Relaxed structures: PdS2 on WTeS

In the stack, the two sheets are strained by up to about 3% to share a cell.

The stack (Pd10S35Te15W15), relaxed in r2SCAN+rVV10:
75
Lattice="12.1084 0 0 -0.338 12.1832 0 0 0 21.8823" pbc="T T F"
Te 6.99 0.267 7.002
Te 3.736 1.079 7.005
Te 0.488 1.894 7.004
Te 9.342 2.708 7.005
Te 6.091 3.522 7.004
Te 2.837 4.332 7.006
Te 11.695 5.144 7.008
Te 8.444 5.957 7.011
Te 5.194 6.77 7.011
Te 1.943 7.581 7.014
Te 10.8 8.393 7.016
Te 7.55 9.204 7.014
Te 4.296 10.015 7.014
Te 1.047 10.826 7.011
Te 9.902 11.638 7.007
W 0.001 0.004 8.891
W 8.86 0.82 8.889
W 5.605 1.631 8.884
W 2.357 2.441 8.892
W 11.209 3.245 8.891
W 7.957 4.062 8.895
W 4.701 4.875 8.893
W 1.455 5.687 8.897
W 10.308 6.5 8.899
W 7.062 7.313 8.901
W 3.81 8.125 8.904
W 0.56 8.939 8.904
W 9.416 9.753 8.904
W 6.164 10.561 8.898
W 2.913 11.376 8.901
S 6.991 0.277 10.339
S 11.691 5.13 10.349
S 3.749 1.087 10.361
S 0.495 1.889 10.355
S 9.343 2.705 10.372
S 6.082 3.519 10.359
S 2.835 4.328 10.371
S 8.441 5.947 10.368
S 5.195 6.759 10.364
S 1.943 7.574 10.376
S 10.802 8.393 10.374
S 7.548 9.204 10.378
S 4.299 10.019 10.378
S 1.04 10.837 10.369
S 9.906 11.653 10.362
S 2.486 0.603 13.575
S 11.88 2.325 13.573
S 7.278 3.041 13.582
S 4.566 4.753 13.563
S -0.053 5.495 13.592
S 9.34 7.195 13.57
S 4.719 7.922 13.57
S 2.011 9.624 13.571
S 9.485 10.344 13.583
S 6.78 12.059 13.601
Pd 0.304 0.168 14.221
Pd 8.756 1.387 14.229
Pd 5.085 2.602 14.22
Pd 1.422 3.825 14.219
Pd 9.862 5.044 14.224
Pd 6.199 6.259 14.221
Pd 2.531 7.476 14.223
Pd 10.977 8.697 14.229
Pd 7.3 9.907 14.231
Pd 3.642 11.135 14.221
S 5.601 0.46 14.912
S 2.899 2.17 14.886
S 10.38 2.9 14.912
S 7.678 4.609 14.896
S 3.055 5.329 14.893
S 0.348 7.051 14.918
S 7.825 7.762 14.897
S 5.116 9.48 14.898
S 0.498 10.206 14.893
S 9.894 11.914 14.89
